Relaxed structures: TiMnV4Mo2

Biaxial strain was applied to TiMnV4Mo2 in the (001) plane. Positive strain is tensile. Indices refer to the conventional cell of the ordered crystal (Pmmn). The atoms and the rest of the lattice relaxed, so that the only stress is the imposed one.

TiMnV4Mo2 (Pmmn), relaxed in r2SCAN (VASP):
{"group": "Pmmn", "origin": 2, "cell": {"a": 3.017, "b": 4.382, "c": 16.788}, "sites": [["Mn", "2a", 0.25, 0.25, 0.3797], ["Mo", "2a", 0.25, 0.25, 0.131], ["Mo", "2a", 0.25, 0.25, 0.6203], ["Ti", "2a", 0.25, 0.25, 0.8704], ["V", "2b", 0.25, 0.75, 0.2627], ["V", "2b", 0.25, 0.75, 0.5041], ["V", "2b", 0.25, 0.75, 0.7402], ["V", "2b", 0.25, 0.75, 0.9922]]}

TiMnV4Mo2 (Pmmn), relaxed in PBEsol (GPAW):
{"group": "Pmmn", "origin": 2, "cell": {"a": 2.995, "b": 4.324, "c": 16.76}, "sites": [["Mn", "2a", 0.25, 0.25, 0.3793], ["Mo", "2a", 0.25, 0.25, 0.1306], ["Mo", "2a", 0.25, 0.25, 0.6206], ["Ti", "2a", 0.25, 0.25, 0.8707], ["V", "2b", 0.25, 0.75, 0.2615], ["V", "2b", 0.25, 0.75, 0.5031], ["V", "2b", 0.25, 0.75, 0.741], ["V", "2b", 0.25, 0.75, 0.9935]]}

TiMnV4Mo2 (Pmmn), -0.8% biaxial strain in the (001) plane, relaxed in r2SCAN (VASP):
{"group": "Pmmn", "origin": 2, "cell": {"a": 2.993, "b": 4.347, "c": 16.928}, "sites": [["Mn", "2a", 0.25, 0.25, 0.3798], ["Mo", "2a", 0.25, 0.25, 0.1313], ["Mo", "2a", 0.25, 0.25, 0.6203], ["Ti", "2a", 0.25, 0.25, 0.8705], ["V", "2b", 0.25, 0.75, 0.2626], ["V", "2b", 0.25, 0.75, 0.5037], ["V", "2b", 0.25, 0.75, 0.7402], ["V", "2b", 0.25, 0.75, 0.9924]]}

TiMnV4Mo2 (Pmmn), -0.8% biaxial strain in the (001) plane, relaxed in PBEsol (GPAW):
{"group": "Pmmn", "origin": 2, "cell": {"a": 2.971, "b": 4.29, "c": 16.91}, "sites": [["Mn", "2a", 0.25, 0.25, 0.3795], ["Mo", "2a", 0.25, 0.25, 0.131], ["Mo", "2a", 0.25, 0.25, 0.6205], ["Ti", "2a", 0.25, 0.25, 0.8706], ["V", "2b", 0.25, 0.75, 0.2614], ["V", "2b", 0.25, 0.75, 0.5028], ["V", "2b", 0.25, 0.75, 0.7408], ["V", "2b", 0.25, 0.75, 0.9938]]}

TiMnV4Mo2 (Pmmn), -1.6% biaxial strain in the (001) plane, relaxed in r2SCAN (VASP):
{"group": "Pmmn", "origin": 2, "cell": {"a": 2.969, "b": 4.312, "c": 17.088}, "sites": [["Mn", "2a", 0.25, 0.25, 0.38], ["Mo", "2a", 0.25, 0.25, 0.1317], ["Mo", "2a", 0.25, 0.25, 0.6201], ["Ti", "2a", 0.25, 0.25, 0.8704], ["V", "2b", 0.25, 0.75, 0.2626], ["V", "2b", 0.25, 0.75, 0.5033], ["V", "2b", 0.25, 0.75, 0.7399], ["V", "2b", 0.25, 0.75, 0.9929]]}

TiMnV4Mo2 (Pmmn), -1.6% biaxial strain in the (001) plane, relaxed in PBEsol (GPAW):
{"group": "Pmmn", "origin": 2, "cell": {"a": 2.947, "b": 4.255, "c": 17.075}, "sites": [["Mn", "2a", 0.25, 0.25, 0.3797], ["Mo", "2a", 0.25, 0.25, 0.1314], ["Mo", "2a", 0.25, 0.25, 0.6202], ["Ti", "2a", 0.25, 0.25, 0.8704], ["V", "2b", 0.25, 0.75, 0.2615], ["V", "2b", 0.25, 0.75, 0.5025], ["V", "2b", 0.25, 0.75, 0.7405], ["V", "2b", 0.25, 0.75, 0.9943]]}

TiMnV4Mo2 (Pmmn), -2.4% biaxial strain in the (001) plane, relaxed in r2SCAN (VASP):
{"group": "Pmmn", "origin": 2, "cell": {"a": 2.945, "b": 4.277, "c": 17.272}, "sites": [["Mn", "2a", 0.25, 0.25, 0.3803], ["Mo", "2a", 0.25, 0.25, 0.1323], ["Mo", "2a", 0.25, 0.25, 0.6197], ["Ti", "2a", 0.25, 0.25, 0.87], ["V", "2b", 0.25, 0.75, 0.2628], ["V", "2b", 0.25, 0.75, 0.503], ["V", "2b", 0.25, 0.75, 0.7393], ["V", "2b", 0.25, 0.75, 0.9936]]}

TiMnV4Mo2 (Pmmn), -2.4% biaxial strain in the (001) plane, relaxed in PBEsol (GPAW):
{"group": "Pmmn", "origin": 2, "cell": {"a": 2.923, "b": 4.22, "c": 17.238}, "sites": [["Mn", "2a", 0.25, 0.25, 0.38], ["Mo", "2a", 0.25, 0.25, 0.1318], ["Mo", "2a", 0.25, 0.25, 0.62], ["Ti", "2a", 0.25, 0.25, 0.8701], ["V", "2b", 0.25, 0.75, 0.2617], ["V", "2b", 0.25, 0.75, 0.5023], ["V", "2b", 0.25, 0.75, 0.7401], ["V", "2b", 0.25, 0.75, 0.9948]]}

TiMnV4Mo2 (Pmmn), -2.4% biaxial strain in the (001) plane, other dimensions held, relaxed in r2SCAN (VASP):
{"group": "Pmmn", "origin": 2, "cell": {"a": 2.945, "b": 4.277, "c": 16.787}, "sites": [["Mn", "2a", 0.25, 0.25, 0.3796], ["Mo", "2a", 0.25, 0.25, 0.131], ["Mo", "2a", 0.25, 0.25, 0.6205], ["Ti", "2a", 0.25, 0.25, 0.8707], ["V", "2b", 0.25, 0.75, 0.2615], ["V", "2b", 0.25, 0.75, 0.5034], ["V", "2b", 0.25, 0.75, 0.7405], ["V", "2b", 0.25, 0.75, 0.9935]]}

TiMnV4Mo2 (Pmmn), -2.4% biaxial strain in the (001) plane, other dimensions held, relaxed in PBEsol (GPAW):
{"group": "Pmmn", "origin": 2, "cell": {"a": 2.923, "b": 4.22, "c": 16.76}, "sites": [["Mn", "2a", 0.25, 0.25, 0.3793], ["Mo", "2a", 0.25, 0.25, 0.1306], ["Mo", "2a", 0.25, 0.25, 0.6207], ["Ti", "2a", 0.25, 0.25, 0.8708], ["V", "2b", 0.25, 0.75, 0.2604], ["V", "2b", 0.25, 0.75, 0.5027], ["V", "2b", 0.25, 0.75, 0.7412], ["V", "2b", 0.25, 0.75, 0.9948]]}
